Relaxed surfaces of GaAlN2 (Pmc21)

Miller indices refer to the conventional cell with roughly a = 3.2 Å, b = 5.5 Å, c = 5.1 Å. A slab's termination, or an adsorbate's site, needn't be the most stable one. Unless it was free, the lattice is the bulk crystal's, which may come from another functional.

A (010) slab (6 Al, 6 Ga and 12 N atoms), relaxed in r2SCAN:
24
Lattice="3.1448 0 0 0 5.0925 0 0 0 28.4241" pbc="T T F"
N 0 0.604 7.034
Ga 0 2.399 7.233
Al 1.572 0.031 7.787
N 1.572 3.229 7.898
N 1.572 0.658 9.64
Al 1.572 2.543 9.717
Ga 0 0.018 10.561
N 0 3.141 10.552
N 0 0.591 12.436
Ga 0 2.549 12.417
Al 1.572 0.01 13.306
N 1.572 3.208 13.345
N 1.572 0.662 15.079
Al 1.572 2.556 15.119
Ga 0 0.003 16.007
N 0 3.137 15.988
N 0 0.595 17.872
Ga 0 2.564 17.863
Al 1.572 5.089 18.707
N 1.572 3.204 18.785
N 1.572 0.683 20.526
Al 1.572 2.577 20.637
Ga 0 4.946 21.191
N 0 3.151 21.39

A (110) slab (8 Al, 8 Ga and 16 N atoms), relaxed in r2SCAN:
32
Lattice="5.0925 0 0 0 6.282 0 0 0 23.0511" pbc="T T F"
N 3.226 2.392 7.028
N 3.155 5.465 7.035
Ga 4.951 5.489 7.244
Al 4.97 2.357 7.261
Ga 2.583 0.803 7.8
N 0.686 3.896 7.849
Al 2.577 3.91 7.808
N 0.624 0.81 7.916
N 3.212 0.817 9.736
N 3.133 3.889 9.691
Al 0 0.784 9.759
Ga 5.08 3.915 9.753
N 0.666 2.321 10.598
Al 2.562 2.345 10.596
N 0.597 5.519 10.638
Ga 2.562 5.502 10.594
N 3.143 2.322 12.413
Ga 0.016 2.34 12.457
Al 0.016 5.496 12.455
N 3.212 5.52 12.453
N 0.665 0.742 13.316
Al 2.546 0.775 13.292
Ga 2.534 3.926 13.298
N 0.586 3.952 13.36
N 3.171 0.749 15.135
Al 0.031 3.931 15.243
N 3.232 3.945 15.202
Ga 0.037 0.756 15.251
Ga 2.405 2.353 15.807
Al 2.424 5.484 15.79
N 0.609 2.376 16.016
N 0.68 5.449 16.023

A (120) slab (10 Al, 10 Ga and 20 N atoms), relaxed in r2SCAN:
40
Lattice="5.0925 0 0 0 8.3146 0 0 0 23.5318" pbc="T T F"
N 3.235 7.14 6.973
Al 4.99 6.973 7.186
N 0.634 5.349 7.372
Ga 2.451 5.555 7.493
N 3.16 1.754 8.008
Al 2.575 0.032 8.218
Ga 4.965 1.699 8.218
N 0.678 8.299 8.235
Al 0.019 4.72 8.999
N 3.221 4.762 9.063
Ga 2.562 2.956 9.326
N 0.612 2.977 9.401
N 3.128 7.688 9.994
Ga 5.089 7.684 10.055
N 0.66 5.894 10.376
Al 2.558 5.936 10.407
Al 0.007 2.381 11.109
N 3.212 2.405 11.11
N 0.593 0.61 11.428
Ga 2.562 0.599 11.398
Ga 0.016 5.336 12.134
N 3.14 5.326 12.104
N 0.666 3.531 12.422
Al 2.553 3.555 12.423
Al 0.012 0 13.125
N 3.206 0.042 13.156
N 0.582 6.562 13.537
Ga 2.543 6.566 13.477
N 3.158 2.958 14.131
Ga 0.016 2.979 14.206
N 0.674 1.174 14.468
Al 2.565 1.216 14.532
Ga 2.419 4.237 15.314
Al 0.029 5.903 15.314
N 3.224 5.951 15.296
N 0.614 4.182 15.524
Ga 4.997 0.381 16.039
N 3.18 0.587 16.16
Al 2.444 7.278 16.346
N 0.689 7.11 16.559

A (130) slab (14 Al, 14 Ga and 28 N atoms), relaxed in r2SCAN:
56
Lattice="5.0925 0 0 0 10.8895 0 0 0 24.9256" pbc="T T F"
N 0.631 8.635 7.004
N 3.236 10.467 6.967
Al 4.99 10.26 7.148
Ga 2.439 8.819 7.161
N 0.677 0.484 8.422
Al 2.573 0.532 8.413
Al 0.033 7.633 8.447
N 3.159 2.262 8.544
N 3.229 7.711 8.532
N 0.616 5.903 8.616
Ga 4.966 2.172 8.739
Ga 2.422 6.016 8.788
N 0.658 8.594 10.049
N 3.131 10.427 10.024
N 0.61 3.198 10.149
Ga 2.559 3.179 10.074
Al 0.02 4.998 10.093
Al 2.556 8.639 10.11
Ga 0 10.409 10.082
N 3.224 5.01 10.175
Ga 2.563 0.466 11.643
N 3.137 7.694 11.644
N 0.595 0.475 11.668
Al 0.007 2.275 11.702
N 3.213 2.296 11.71
N 0.662 5.862 11.678
Al 2.554 5.893 11.722
Ga 0.015 7.695 11.655
N 0.666 3.144 13.216
Al 2.553 3.165 13.224
Al 0.007 10.437 13.204
N 3.208 10.468 13.248
Ga 0.017 4.974 13.282
N 3.141 4.965 13.258
N 0.591 8.636 13.282
Ga 2.561 8.635 13.271
N 0.677 0.43 14.75
Al 2.566 0.443 14.833
N 3.156 2.243 14.777
Ga 2.546 5.921 14.844
Al 0.01 7.691 14.816
Ga 0.012 2.261 14.852
N 0.584 5.903 14.902
N 3.204 7.736 14.877
Ga 4.968 10.313 16.138
Ga 2.42 3.268 16.186
N 3.162 10.427 16.309
N 0.613 3.178 16.381
N 0.683 8.619 16.394
Al 0.027 4.909 16.513
N 3.223 4.956 16.504
Al 2.58 8.696 16.479
Al 2.444 6.07 17.778
Ga 4.985 7.51 17.765
N 3.177 7.694 17.921
N 0.689 5.863 17.958
